Relaxed structures from a DFT study of a free-standing (011) film of 7 cation layers cut from polar orthorhombic (Pca21) ZrO2; polar axis c, bare

They can include metastable forms, forms that only their symmetry keeps from distorting, and reference structures, such as a clean host or a free molecule. Many lattices were held, and may come from another functional. Learned potentials proposed many of the starting structures, and made any amorphous part.

A film (28 O and 14 Zr atoms), relaxed in r2SCAN+rVV10:
42
Lattice="5.2732 0 0 0 7.1749 0 0 0 25.5" pbc="T T F"
O 1.412 1.703 7.044
O 4.147 1.652 6.98
O 1.042 5.321 7.186
Zr 0.25 0.055 7.327
O 3.756 4.631 7.391
Zr 0.099 3.405 7.484
Zr 2.865 1.65 8.662
O 4.129 6.982 8.768
Zr 2.581 5.32 8.867
O 1.477 0.036 8.951
O 1.676 3.401 9.041
O 4.469 2.872 9.192
O 3.765 5.123 10.57
O 1.154 5.38 10.689
Zr 5.1 7.058 10.742
O 3.324 1.122 10.774
Zr 0.128 3.599 10.882
O 0.735 1.604 11.21
O 4.087 3.371 12.418
Zr 2.499 1.735 12.574
O 1.457 3.598 12.561
Zr 2.77 5.227 12.569
O 4.512 6.491 12.602
O 1.835 6.957 12.948
O 3.813 1.519 14.172
Zr 5.122 3.462 14.296
O 1.175 1.801 14.361
Zr 0.16 7.139 14.366
O 3.361 4.707 14.461
O 0.778 5.165 14.783
O 4.08 6.873 15.911
O 1.369 0.02 16.213
Zr 2.809 1.58 16.153
O 4.519 2.906 16.194
Zr 2.544 5.352 16.421
O 1.859 3.364 16.61
Zr 0.209 3.531 17.834
O 3.973 5.081 17.848
Zr 5.13 7.064 17.763
O 3.349 0.909 17.903
O 1.179 5.388 18.054
O 0.508 1.684 18.52

A film (28 O and 14 Zr atoms), relaxed in r2SCAN+rVV10:
42
Lattice="5.2732 0 0 0 7.1749 0 0 0 25" pbc="T T F"
O 1.522 1.57 6.985
O 4.321 1.569 7.047
O 1.522 5.158 6.985
O 4.321 5.157 7.047
Zr 0.374 3.363 7.331
Zr 0.374 6.95 7.331
Zr 2.95 1.57 8.568
Zr 2.95 5.157 8.568
O 1.748 3.364 8.833
O 1.748 6.952 8.833
O 4.334 3.363 8.87
O 4.334 6.95 8.87
O 3.472 1.569 10.643
O 3.472 5.156 10.643
O 0.807 1.573 10.811
Zr 5.118 3.367 10.817
O 0.807 5.16 10.811
Zr 5.118 6.955 10.817
Zr 2.435 1.572 12.5
O 1.378 3.366 12.502
O 3.97 3.363 12.501
Zr 2.435 5.16 12.5
O 1.378 6.954 12.502
O 3.97 6.951 12.501
O 0.803 1.573 14.192
Zr 5.115 3.367 14.188
O 0.803 5.16 14.192
Zr 5.115 6.955 14.188
O 3.467 1.569 14.359
O 3.467 5.156 14.359
O 4.321 3.363 16.131
O 4.321 6.951 16.131
O 1.733 3.365 16.167
O 1.734 6.952 16.167
Zr 2.936 1.57 16.432
Zr 2.936 5.157 16.432
Zr 0.359 3.363 17.671
Zr 0.359 6.951 17.671
O 1.506 1.571 18.015
O 4.304 1.57 17.955
O 1.506 5.158 18.015
O 4.304 5.157 17.955
